Relaxed crystal structures

LiHoCdP2 (I-4m2), relaxed in r2SCAN:
{"group": "I-4m2", "cell": {"a": 3.802, "c": 12.91}, "sites": [["Li", "2a", 0, 0, 0], ["Ho", "2c", 0, 0.5, 0.25], ["Cd", "2b", 0, 0, 0.5], ["P", "4f", 0, 0.5, 0.6388]]}

LiHoCdP2 (P3m1), relaxed in r2SCAN:
{"group": "P3m1", "cell": {"a": 4.136, "c": 6.773}, "sites": [["Ho", "1a", 0, 0, 0], ["P", "1b", "1/3", "2/3", 0.2221], ["P", "1c", "2/3", "1/3", 0.7589], ["Cd", "1b", "1/3", "2/3", 0.6033], ["Li", "1c", "2/3", "1/3", 0.3488]]}

LiHoCdP2 (P2/m), relaxed in r2SCAN:
{"group": "P2/m", "cell": {"a": 7.159, "b": 4.143, "c": 6.767, "beta": 90.35}, "sites": [["Ho", "1a", 0, 0, 0], ["Ho", "1e", 0.5, 0.5, 0], ["P", "2m", 0.331, 0, 0.2324], ["P", "2n", 0.8404, 0.5, 0.232], ["Cd", "2m", 0.3235, 0, 0.6222], ["Li", "2n", 0.8343, 0.5, 0.6337]]}

LiHoCdP2 (P3m1), relaxed in r2SCAN:
{"group": "P3m1", "cell": {"a": 4.14, "c": 108.239}, "sites": [["P", "1a", 0, 0, 0], ["P", "1b", "1/3", "2/3", 0.0293], ["P", "1c", "2/3", "1/3", 0.0586], ["P", "1a", 0, 0, 0.0879], ["P", "1b", "1/3", "2/3", 0.1171], ["P", "1c", "2/3", "1/3", 0.1464], ["P", "1a", 0, 0, 0.1756], ["P", "1b", "1/3", "2/3", 0.2049], ["P", "1c", "2/3", "1/3", 0.2341], ["P", "1a", 0, 0, 0.2634], ["P", "1b", "1/3", "2/3", 0.2926], ["P", "1c", "2/3", "1/3", 0.3219], ["P", "1a", 0, 0, 0.3511], ["P", "1b", "1/3", "2/3", 0.3803], ["P", "1c", "2/3", "1/3", 0.4094], ["P", "1a", 0, 0, 0.4386], ["P", "1b", "1/3", "2/3", 0.4675], ["P", "1a", 0, 0, 0.5009], ["P", "1c", "2/3", "1/3", 0.5342], ["P", "1b", "1/3", "2/3", 0.5675], ["P", "1a", 0, 0, 0.6007], ["P", "1c", "2/3", "1/3", 0.634], ["P", "1b", "1/3", "2/3", 0.6673], ["P", "1a", 0, 0, 0.7005], ["P", "1c", "2/3", "1/3", 0.7338], ["P", "1b", "1/3", "2/3", 0.767], ["P", "1a", 0, 0, 0.8003], ["P", "1c", "2/3", "1/3", 0.8336], ["P", "1b", "1/3", "2/3", 0.8668], ["P", "1a", 0, 0, 0.9001], ["P", "1c", "2/3", "1/3", 0.9334], ["P", "1b", "1/3", "2/3", 0.9666], ["Ho", "1c", "2/3", "1/3", 0.0154], ["Ho", "1a", 0, 0, 0.0446], ["Ho", "1b", "1/3", "2/3", 0.0736], ["Ho", "1c", "2/3", "1/3", 0.1027], ["Ho", "1a", 0, 0, 0.1319], ["Ho", "1b", "1/3", "2/3", 0.1611], ["Ho", "1c", "2/3", "1/3", 0.1903], ["Ho", "1a", 0, 0, 0.2195], ["Ho", "1b", "1/3", "2/3", 0.2488], ["Ho", "1c", "2/3", "1/3", 0.278], ["Ho", "1a", 0, 0, 0.3072], ["Ho", "1b", "1/3", "2/3", 0.3364], ["Ho", "1c", "2/3", "1/3", 0.3657], ["Ho", "1a", 0, 0, 0.395], ["Ho", "1b", "1/3", "2/3", 0.4243], ["Ho", "1c", "2/3", "1/3", 0.4537], ["Cd", "1b", "1/3", "2/3", 0.4915], ["Cd", "1a", 0, 0, 0.525], ["Cd", "1c", "2/3", "1/3", 0.5583], ["Cd", "1b", "1/3", "2/3", 0.5916], ["Cd", "1a", 0, 0, 0.6249], ["Cd", "1c", "2/3", "1/3", 0.6582], ["Cd", "1b", "1/3", "2/3", 0.6915], ["Cd", "1a", 0, 0, 0.7247], ["Cd", "1c", "2/3", "1/3", 0.758], ["Cd", "1b", "1/3", "2/3", 0.7913], ["Cd", "1a", 0, 0, 0.8245], ["Cd", "1c", "2/3", "1/3", 0.8578], ["Cd", "1b", "1/3", "2/3", 0.8911], ["Cd", "1a", 0, 0, 0.9243], ["Cd", "1c", "2/3", "1/3", 0.9576], ["Cd", "1b", "1/3", "2/3", 0.9907], ["Li", "1a", 0, 0, 0.4753], ["Li", "1c", "2/3", "1/3", 0.5086], ["Li", "1b", "1/3", "2/3", 0.5421], ["Li", "1a", 0, 0, 0.5754], ["Li", "1c", "2/3", "1/3", 0.6087], ["Li", "1b", "1/3", "2/3", 0.6419], ["Li", "1a", 0, 0, 0.6752], ["Li", "1c", "2/3", "1/3", 0.7085], ["Li", "1b", "1/3", "2/3", 0.7417], ["Li", "1a", 0, 0, 0.775], ["Li", "1c", "2/3", "1/3", 0.8083], ["Li", "1b", "1/3", "2/3", 0.8415], ["Li", "1a", 0, 0, 0.8748], ["Li", "1c", "2/3", "1/3", 0.9081], ["Li", "1b", "1/3", "2/3", 0.9413], ["Li", "1a", 0, 0, 0.9747]]}

LiHoCdP2 (P4/nmm), relaxed in r2SCAN:
{"group": "P4/nmm", "origin": 2, "cell": {"a": 4.064, "c": 12.28}, "sites": [["Cd", "2a", 0.75, 0.25, 0], ["P", "2c", 0.25, 0.25, 0.142], ["Ho", "2c", 0.25, 0.25, 0.3858], ["P", "2c", 0.25, 0.25, 0.6115], ["Li", "2c", 0.25, 0.25, 0.8064]]}

LiHoCdP2 (Pnma), relaxed in r2SCAN:
{"group": "Pnma", "cell": {"a": 14.758, "b": 4.107, "c": 6.711}, "sites": [["Ho", "4c", 0.1249, 0.25, 0.0016], ["P", "4c", 0.285, 0.25, 0.2752], ["P", "4c", 0.9607, 0.25, 0.7683], ["Cd", "4c", 0.9444, 0.25, 0.3685], ["Li", "4c", 0.8052, 0.25, 0.6396]]}

LiHoCdP2 (P-3m1), relaxed in r2SCAN:
{"group": "P-3m1", "cell": {"a": 4.132, "c": 13.595}, "sites": [["Ho", "1a", 0, 0, 0], ["Ho", "1b", 0, 0, 0.5], ["P", "2d", "1/3", "2/3", 0.1143], ["P", "2d", "2/3", "1/3", 0.3843], ["Cd", "2d", "1/3", "2/3", 0.3012], ["Li", "2d", "2/3", "1/3", 0.1722]]}

LiHoCdP2 (P-3m1), relaxed in r2SCAN:
{"group": "P-3m1", "cell": {"a": 4.133, "c": 54.291}, "sites": [["Li", "2c", 0, 0, 0.1101], ["Li", "2d", "1/3", "2/3", 0.0437], ["Li", "2d", "1/3", "2/3", 0.2439], ["Li", "2d", "1/3", "2/3", 0.8232], ["Ho", "1a", 0, 0, 0], ["Ho", "1b", 0, 0, 0.5], ["Ho", "2c", 0, 0, 0.3255], ["Ho", "2d", "1/3", "2/3", 0.3839], ["Ho", "2d", "1/3", "2/3", 0.558], ["Cd", "2c", 0, 0, 0.2099], ["Cd", "2d", "1/3", "2/3", 0.1432], ["Cd", "2d", "1/3", "2/3", 0.7238], ["Cd", "2d", "1/3", "2/3", 0.9238], ["P", "2c", 0, 0, 0.1621], ["P", "2c", 0, 0, 0.4124], ["P", "2d", "1/3", "2/3", 0.0955], ["P", "2d", "1/3", "2/3", 0.2955], ["P", "2d", "1/3", "2/3", 0.4708], ["P", "2d", "1/3", "2/3", 0.6461], ["P", "2d", "1/3", "2/3", 0.7714], ["P", "2d", "1/3", "2/3", 0.9713]]}
